Relaxed structures: amorphous Hf60Ba40 oxynitride with 50% N

A learned potential made each cell by melting and quenching, and DFT then relaxed it at 0 K.

A cell of the glass, with its volume free (Ba18Hf26N28O28), relaxed in r2SCAN+rVV10:
100
Lattice="12.1008 0 0 0 12.1008 0 0 0 12.1008" pbc="T T T"
N 2.644 0.699 0.023
N 8.552 6.507 0.196
N 10.864 9.377 0.154
N 9.529 3.682 0.272
Hf 7.201 2.447 0.583
N 5.353 1.769 0.836
O 4.054 10.359 0.811
N 0.076 11.812 0.796
N 11.873 6.324 0.933
Hf 1.948 10.833 0.993
N 9.249 0.949 1.131
N 8.257 9.957 1.175
Hf 10.159 11.105 1.383
Hf 10.072 5.637 1.451
Hf 3.544 8.084 1.464
Hf 6.2 10.146 1.464
N 12.079 2.476 1.612
Ba 5.995 5.794 1.645
N 1.675 8.915 1.689
Hf 11.816 8.107 1.959
O 5.557 8.372 2.097
Hf 10.019 2.557 2.19
O 7.839 2.964 2.54
O 3.459 6.399 2.461
O 9.843 7.416 2.517
Ba 1.297 4.965 2.655
Hf 0.471 0.926 2.817
O 6.022 11.368 2.897
O 2.031 11.608 2.858
Ba 4.062 1.193 3.089
N 10.798 10.181 3.096
N 10.119 4.534 3.276
N 10.73 1.142 3.767
N 0.154 7.179 3.845
Ba 8.168 8.869 3.841
O 1.62 2.088 3.957
Hf 7.931 4.378 4.096
N 5.864 4.621 4.132
Ba 7.37 0.695 4.466
O 8.26 6.33 4.496
Ba 1.394 9.399 4.532
Hf 10.405 6.669 4.585
Hf 10.634 11.389 4.685
Ba 4.241 6.599 4.971
Ba 11.798 3.269 5.207
O 3.802 9.151 5.2
O 4.913 1.644 5.436
N 7.718 3.165 5.723
O 8.937 11.176 5.653
Hf 5.667 3.437 5.76
O 9.847 8.198 5.784
O 0.112 11.302 5.815
Ba 2.101 0.876 6.221
N 2.477 5.077 6.171
O 11.016 5.624 6.25
O 5.879 11.111 6.538
Hf 4.345 9.978 6.845
Hf 0.846 5.986 6.943
O 11.964 1.992 7.3
Ba 7.721 9.597 7.373
N 5.079 3.985 7.636
Ba 9.366 4.018 7.627
Hf 3.045 4.13 7.926
O 5.255 8.554 7.883
N 2.769 10.936 7.908
Ba 10.438 0.091 7.999
N 1.085 7.668 8.066
Ba 5.997 1.17 8.167
Ba 10.367 7.704 8.3
N 0.76 4.656 8.421
O 2.457 2.158 8.585
Hf 1.269 9.59 8.604
O 7.831 11.582 8.756
Ba 5.772 6.065 8.998
N 11.464 10.019 8.962
Hf 0.369 2.758 9.121
O 8.42 5.626 9.22
O 3.433 5.268 9.488
O 10.439 2.721 9.586
Hf 2.463 0.145 9.673
N 4.438 0.37 9.993
N 0.391 0.76 10.145
Ba 4.439 9.305 10.292
O 8.325 9.264 10.316
N 1.764 10.28 10.574
Ba 1.343 6.185 10.659
Hf 7.956 11.38 10.661
O 9.937 11.8 10.821
N 7.794 1.442 10.853
Hf 11.785 10.772 10.871
O 1.271 3.356 11.011
Ba 4.015 3.321 11.11
Hf 8.372 4.901 11.114
Hf 9.709 1.76 11.261
O 6.199 10.881 11.621
N 6.584 4.209 11.687
O 3.803 7.385 11.784
Hf 4.649 0.187 11.948
Hf 0.861 1.623 11.991
Hf 9.017 8.537 12.037

A cell of the glass, with its volume free (Ba17Hf26N28O27), relaxed in r2SCAN+rVV10:
98
Lattice="11.9128 0 0 0 11.9128 0 0 0 11.9128" pbc="T T T"
N 4.493 8.181 0.202
Hf 4.271 3.012 0.527
O 2.443 2.081 0.554
Ba 8.59 2.474 0.625
O 6.251 3.57 0.604
Hf 6.418 8.323 0.799
N 1.719 8.864 0.812
Hf 5.959 11.51 0.865
Ba 10.195 6.369 1.19
O 3.559 11.444 1.329
Ba 2.831 6.164 1.391
O 0.422 5.025 1.462
Hf 3.678 9.476 1.625
N 11.363 10.27 1.696
O 7.278 0.618 1.851
O 8.315 4.647 1.97
N 5.744 9.815 2.088
N 6.328 6.8 2.175
Ba 1.084 0.653 2.315
Hf 6.307 4.769 2.311
N 4.121 3.955 2.364
Ba 8.974 10.446 2.537
Hf 0.61 9.021 2.682
O 3.043 8.492 3.278
O 11.225 7.692 3.427
Ba 0.235 4.905 3.95
O 10.12 3.32 4.047
O 1.247 10.377 4.05
Ba 6.891 1.452 4.153
O 9.316 0.317 4.294
N 6.153 4.106 4.31
Ba 8.604 5.65 4.345
Hf 4.18 3.586 4.362
Ba 6.023 8.405 4.393
N 4.215 1.706 5.196
Hf 10.169 1.809 5.221
O 2.482 4.416 5.224
Hf 2.529 8.756 5.229
O 6.011 11.082 5.21
O 0.221 1.285 5.399
O 8.968 8.229 5.442
N 1.2 7.33 5.62
O 10.55 5.851 5.811
Hf 11.046 7.838 5.833
N 3.912 7.505 5.987
Hf 0.679 11.275 5.955
Hf 4.352 11.75 5.963
O 6.922 6.387 6.319
N 11.174 9.939 6.256
N 2.658 10.535 6.378
Hf 2.518 5.939 6.497
Ba 8.376 11.001 6.573
N 8.874 2.076 6.777
Ba 6.791 4.014 6.96
O 6.418 8.738 7.175
Hf 8.197 7.757 7.306
Hf 5.215 7.04 7.414
Ba 1.628 2.521 7.474
N 4.336 5.128 7.619
O 4.526 11.772 7.91
N 10.82 7.762 7.975
N 0.694 11.644 8.045
Ba 10.273 4.838 8.129
N 1.498 5.47 8.279
Hf 11.274 9.828 8.393
Hf 2.544 10.965 8.564
O 10.073 11.583 8.575
O 8.566 9.29 8.704
Hf 9.032 1.738 8.833
N 8.228 6.439 8.83
O 7.556 0.236 9.023
N 11.201 2.475 9.102
Ba 5.389 1.832 9.268
Hf 0.486 7.062 9.289
N 4.309 7.459 9.27
Ba 5.877 9.938 9.318
O 2.677 1.072 9.446
Hf 3.349 5.574 9.43
N 1.235 9.104 9.354
O 7.829 3.18 9.474
Hf 11.541 0.652 9.821
Hf 9.393 7.701 10.047
Hf 8.809 10.968 10.331
N 3.491 10.491 10.4
N 10.918 6.372 10.507
N 10.464 9.601 10.519
Hf 3.018 8.481 10.631
Ba 6.701 5.404 10.679
O 2.029 6.615 10.721
N 9.711 0.759 10.882
N 3.871 4.259 10.907
Ba 0.824 3.908 11.209
Hf 2.867 0.332 11.349
N 0.828 11.893 11.458
O 8.105 7.524 11.617
N 7.209 10.404 11.641
O 4.952 1.133 11.654
Hf 0.201 9.989 11.721

A cell of the glass, with its volume free (Ba17Hf27N28O29), relaxed in r2SCAN+rVV10:
101
Lattice="12.0226 0 0 0 12.0226 0 0 0 12.0226" pbc="T T T"
Hf 0.499 3.886 0.194
Ba 5.999 4.544 0.196
N 1.196 5.878 0.296
Hf 8.673 6.814 0.289
N 11.119 2.459 0.549
O 10.585 7.829 0.523
O 8.526 4.779 0.556
O 8.434 1.588 0.94
N 0.867 10.911 1.009
N 5.368 2.158 1.323
O 2.679 8.781 1.314
Hf 11.85 6.704 1.53
Ba 10.451 11.955 1.521
N 6 11.407 1.641
Hf 9.535 3.311 1.661
O 1.711 3.397 1.695
Hf 4.377 10.042 1.779
N 8.058 8.01 1.885
Ba 2.763 1.152 2.008
N 11.035 4.888 1.955
Hf 6.902 1.23 2.235
O 5.663 5.679 2.508
Ba 3.084 5.709 2.738
Hf 1.307 9.88 2.7
O 5.11 8.585 2.966
O 8.051 3.043 3.074
Hf 0.176 3.346 3.092
Hf 6.67 7.26 3.095
N 0.309 7.982 3.124
N 10.55 2.211 3.436
N 3.176 10.6 3.365
O 8.713 11.865 3.374
O 11.956 11.027 3.772
Ba 9.81 8.98 3.889
O 6.635 1.23 4.298
N 0.73 5.015 4.306
Hf 8.858 1.573 4.449
N 1.346 2.067 4.381
Ba 5.904 3.758 4.468
O 7.965 6.701 4.493
Ba 6.803 10.714 4.55
Hf 3.903 8.956 4.779
Hf 0.709 6.988 4.864
Hf 11.972 0.586 5.048
O 3.418 4.3 5.049
Ba 9.894 5.083 4.983
N 2.556 7.577 5.291
Hf 1.594 3.675 5.648
N 5.637 8.287 5.654
Ba 3.526 0.67 5.91
O 8.592 3.174 5.891
N 10.081 0.673 5.992
O 8.519 8.955 6.053
O 11.296 7.262 6.202
O 3.802 10.21 6.295
O 6.336 5.374 6.386
Hf 7.373 7.278 6.405
O 1.069 11.887 6.436
N 11.593 3.477 6.609
Ba 4.003 5.98 7.064
Hf 9.937 2.285 7.214
O 5.603 2.751 7.327
N 6.576 11.21 7.301
Hf 5.461 9.537 7.473
O 2.149 3.738 7.643
Hf 7.203 3.937 7.624
N 8.734 6.008 7.596
Ba 1.419 9.629 7.736
Ba 9.169 10.693 7.755
N 8.104 2.01 8.231
Hf 10.477 6.943 8.16
O 4.124 0.793 8.332
Hf 6.292 0.941 8.299
N 6.48 7.923 8.363
Hf 0.3 3.828 8.508
O 10.934 8.918 8.568
O 4.117 9.716 8.949
N 11.971 5.777 8.955
O 10.886 2.43 9.056
Hf 7.576 6.538 9.447
Ba 3.853 3.213 9.48
N 6.786 4.592 9.496
O 3.167 6.105 9.689
Hf 3.618 11.533 9.806
N 1.729 11.05 9.925
N 9.478 7.256 10.18
N 6.29 0.508 10.34
Hf 1.342 6.426 10.345
O 1.207 3.427 10.405
Ba 0.072 0.75 10.566
Ba 8.641 2.602 10.588
N 0.914 8.361 10.643
Hf 10.854 8.768 10.629
Ba 4.607 7.921 10.656
O 9.99 10.525 10.989
O 3.43 1.216 11.14
N 6.919 7.053 11.372
Ba 7.495 10.056 11.606
Hf 1.92 9.881 11.672
N 4.024 10.618 11.768
Hf 5.152 0.581 11.986

A cell of the glass, with its volume free (Ba18Hf26N28O28), relaxed in r2SCAN+rVV10:
100
Lattice="12.0355 0 0 0 12.0355 0 0 0 12.0355" pbc="T T T"
N 11.435 7.851 0.179
N 7.437 9.792 0.189
Hf 4.722 5.331 0.285
Ba 8.047 2.828 0.425
O 1.698 2.34 0.72
O 9.871 5.116 0.842
N 5.34 7.129 0.912
Hf 1.44 7.928 0.871
Ba 8.076 7.276 0.952
Ba 4.287 1.413 1.164
N 1.385 5.741 1.171
O 7.257 0.47 1.483
Hf 11.006 9.59 1.468
O 10.071 1.797 1.591
N 1.004 9.871 1.615
N 4.604 10.149 1.664
O 3.878 4.314 1.824
Hf 6.657 10.545 1.906
N 2.69 7.888 2.642
Hf 4.879 7.992 2.642
Hf 9.034 0.491 2.685
O 2.673 0.215 2.864
O 6.616 3.143 2.876
Ba 10.91 5.764 2.908
Hf 2.565 5.868 2.872
N 9.97 8.234 2.877
Hf 2.772 10.225 2.894
N 10.481 11.047 2.952
Ba 1.211 2.364 3.152
N 6.739 8.696 3.221
Hf 5.072 4.151 3.681
O 4.525 6.122 3.678
N 7.723 11.125 3.797
Hf 9.242 9.675 4.118
O 1.268 5.324 4.238
O 3.558 3.082 4.296
N 9.054 1.52 4.396
O 4.257 10.083 4.398
Hf 11.987 11.159 4.38
O 9.183 4.568 4.496
Hf 7.832 3.161 4.572
O 1.582 10.058 4.636
Hf 6.208 9.787 4.997
O 0.361 0.884 5.156
Ba 3.785 0.696 5.327
Ba 7.742 6.652 5.327
N 6.2 4.358 5.352
Ba 0.301 7.643 5.639
N 10.817 10.165 5.657
Hf 8.008 0.247 5.761
Ba 10.901 3.046 5.853
N 8.082 9.427 5.983
O 5.593 8.241 6.098
O 6.058 11.643 6.055
Ba 3.029 4.831 6.454
N 7.679 2.184 6.583
Ba 3.355 9.423 6.87
O 2.262 7.208 7.037
O 10.042 7.693 7.019
Hf 6.349 3.673 7.303
Hf 9.52 9.776 7.257
N 9.027 11.864 7.491
O 1.642 2.896 7.636
N 11.612 5.003 7.617
O 8.323 5.277 7.714
Ba 0.035 0.026 7.773
O 2.995 0.039 7.764
N 4.566 2.77 7.897
Hf 10.117 6.179 8.287
Ba 6.644 7.994 8.293
Hf 8.729 1.634 8.542
N 10.614 2.255 8.58
Ba 5.818 0.04 8.657
Hf 2.885 1.705 8.735
N 5.732 5.263 8.707
Hf 0.112 3.518 8.84
O 5.042 9.757 8.885
N 7.222 2.951 9.313
O 0.463 10.002 9.342
Ba 1.97 6.705 9.389
N 9.281 9.448 9.431
O 11.508 7.125 9.584
Hf 7.525 4.931 9.699
O 1.222 1.342 9.835
Hf 5 3.556 9.89
N 9.212 5.981 10.261
Hf 11.109 8.993 10.294
O 8.578 0.629 10.37
O 4.199 1.618 10.41
N 0.163 4.347 10.743
N 3.425 4.636 10.837
Hf 8.728 10.736 10.945
Ba 1.837 11.07 11.174
O 2.394 8.451 11.296
Ba 4.931 9.053 11.281
Hf 10.904 5.898 11.39
Ba 11.227 1.441 11.483
N 6.267 4.472 11.46
N 10.588 10.605 11.722
Hf 1.762 4.145 11.962

A cell of the glass, with its volume free (Ba18Hf26N28O28), relaxed in r2SCAN+rVV10:
100
Lattice="12.0576 0 0 0 12.0576 0 0 0 12.0576" pbc="T T T"
Ba 11.701 3.334 0.189
Hf 8.068 4.018 0.191
Hf 5.312 5.303 0.328
N 7.082 9.323 0.468
Ba 2.957 11.371 0.487
Hf 11.79 11.941 0.621
Hf 5.833 1.461 0.705
N 3.323 5.91 0.689
Hf 10.846 6.436 0.785
Hf 7.752 7.254 0.752
N 5.99 3.507 0.912
Hf 1.751 7.208 1.045
O 1.248 1.163 1.108
N 7.644 0.542 1.164
O 10.504 1.16 1.545
Hf 10.376 9.41 1.488
Ba 3.057 3.116 1.561
N 11.863 7.989 1.728
O 6.13 6.671 1.837
Ba 4.537 8.586 1.837
N 8.923 3.538 1.948
O 9.097 6.373 2.08
N 4.684 0.893 2.348
Hf 7.37 10.692 2.285
N 11.836 10.716 2.26
O 11.578 5.066 2.37
Hf 8.967 1.681 2.623
N 8.953 9.607 2.905
N 2.728 10.173 2.898
N 1.952 7.217 3.184
Hf 0.973 9.178 3.213
Hf 9.871 4.6 3.499
Ba 0.532 1.583 3.576
N 6.017 10.036 3.69
O 1.955 3.825 3.797
N 7.823 0.318 3.944
Hf 6.059 1.374 3.884
Hf 1.03 5.545 4.009
Ba 7.526 7.693 4.041
Hf 3.739 11.388 4.147
N 10.029 2.472 4.349
N 6.9 2.984 4.747
Ba 10.248 10.926 4.703
O 8.613 5.526 4.755
O 2.323 0.564 4.918
O 11.324 5.202 4.968
O 0.167 9.233 5.032
N 5.281 0.332 5.391
Ba 3.726 7.744 5.49
Hf 7.018 11.015 5.568
Hf 8.475 1.938 5.657
O 3.515 10.288 5.845
Ba 3.635 2.992 5.929
O 1.795 6.123 5.872
Hf 7.28 4.672 6.022
N 8.261 9.338 6.129
O 5.298 4.961 6.225
Ba 10.513 7.397 6.157
N 8.545 0.128 6.665
Ba 1.154 10.984 6.8
Ba 11.19 3.253 7.196
N 8.349 3.359 7.164
O 7.584 6.498 7.226
Hf 4.461 11.537 7.243
Hf 6.981 8.461 7.535
N 6.207 10.609 7.534
O 5.057 7.901 7.731
O 1.748 3.754 7.819
Hf 1.405 5.671 7.778
O 4.415 1.391 7.901
Hf 8.897 10.604 8.029
O 11.529 5.996 8.104
O 0.092 0.974 8.272
N 10.896 10.275 8.303
Ba 5.3 5.58 8.638
O 3.059 10.884 8.593
Ba 6.896 1.509 8.784
N 2.483 6.6 9.199
N 8.101 8.843 9.161
Ba 9.143 6.236 9.492
Ba 2.533 1.594 9.579
Hf 11.248 11.88 9.557
Ba 4.138 8.982 9.782
N 8.711 11.674 9.84
Ba 0.378 8.509 10.201
O 4.408 4.648 10.684
Hf 2.465 5.316 10.905
O 0.625 11.273 10.864
O 10.857 1.255 11.019
O 8.055 2.423 11.048
Hf 8.537 9.643 11.043
O 1.888 3.465 11.203
O 4.695 0.849 11.308
N 7.121 5.859 11.451
Hf 9 0.658 11.576
O 9.811 4.952 11.647
N 0.581 6.152 11.755
N 9.617 7.979 11.839
O 2.448 8.75 12.01
N 10.02 10.825 12.05

A cell of the glass, with its volume free (Ba17Hf26N28O27), relaxed in r2SCAN+rVV10:
98
Lattice="11.9257 0 0 0 11.9257 0 0 0 11.9257" pbc="T T T"
O 5.463 3.576 0.043
O 10.846 10.403 0.004
Hf 0.919 5.822 0.147
O 2.745 2.608 0.17
O 8.153 3.405 0.262
N 11.423 4.454 0.626
O 10.019 1.495 0.685
Hf 4.748 6.989 0.722
Hf 0.04 8.718 0.832
O 1.647 9.868 0.844
N 3.018 5.648 0.887
N 6.66 6.33 1.036
Ba 0.761 2.513 1.919
N 0.77 7.083 2.003
O 10.25 8.604 1.955
Ba 5.744 10.602 2.024
N 7.006 1.105 2.098
Hf 8.55 2.284 2.12
Ba 4.674 2.373 2.301
Ba 9.602 10.989 2.402
Ba 10.17 6.128 2.471
N 4.015 7.819 2.548
O 3.441 11.915 2.554
Hf 6.734 5.435 2.849
Hf 2.351 6.179 2.811
N 8.193 4.073 3.135
Ba 2.202 9.788 3.216
N 1.783 4.339 3.697
O 7.612 10.295 3.743
N 4.961 5.114 3.852
N 9.537 1.645 3.971
N 7.033 6.855 4.258
Hf 4.631 7.315 4.328
O 11.746 11.02 4.53
O 0.64 1.948 4.74
O 10.681 4.916 4.665
Hf 9.195 3.551 4.922
N 2.748 6.842 4.896
Hf 7.192 8.784 4.912
O 4.146 2.372 5.055
Hf 3.513 4.233 5.082
Ba 7.257 0.511 5.248
Hf 0.42 3.905 5.204
Ba 2.546 0.493 5.408
Hf 10.931 0.744 5.387
N 5.251 8.958 5.51
Ba 10.889 8.879 5.795
Hf 6.424 5.455 5.878
N 7.657 3.919 6.234
O 10.478 2.759 6.379
N 8.277 8.914 6.531
N 9.463 11.71 6.616
N 1.642 4.605 6.652
N 4.614 4.854 6.695
Hf 2.42 6.525 6.825
O 11.895 0.728 7.372
N 6.473 6.757 7.418
O 1.006 7.799 7.407
Ba 5.449 2.491 7.538
Hf 5.497 8.668 7.627
N 6.423 11.128 7.714
O 3.291 0.845 7.796
O 9.353 5.795 7.763
O 8.071 1.975 8.047
Hf 8.509 10.521 8.044
Hf 10.015 1.374 8.142
O 3.908 7.183 8.062
Hf 8.374 7.546 8.059
Hf 8.494 4.002 8.238
N 9.924 8.844 8.602
Hf 4.655 11.548 8.569
Hf 5.133 5.514 8.731
Ba 0.152 10.305 8.8
Ba 1.522 2.624 8.865
Ba 11.534 6.137 8.867
N 4.207 9.687 8.966
O 3.982 3.815 9.276
N 6.828 4.39 9.289
N 7.061 8.753 9.252
N 10.195 3.142 9.44
N 9.577 11.808 9.539
Ba 2.739 7.955 10.188
O 1.776 5.093 10.375
O 0.604 0.548 10.531
O 5.141 11.824 10.498
Hf 5.915 9.811 10.555
N 4.934 6.045 10.736
Ba 7.267 1.248 10.933
O 8.92 5.611 10.918
Hf 10.723 0.26 11.165
N 0.112 7.503 11.169
Hf 9.9 3.93 11.326
Hf 3.611 4.235 11.255
Hf 6.84 4.941 11.335
Ba 9.013 8.418 11.314
O 4.748 8.854 11.837
O 7.293 10.418 11.829
Ba 2.809 11.921 11.853
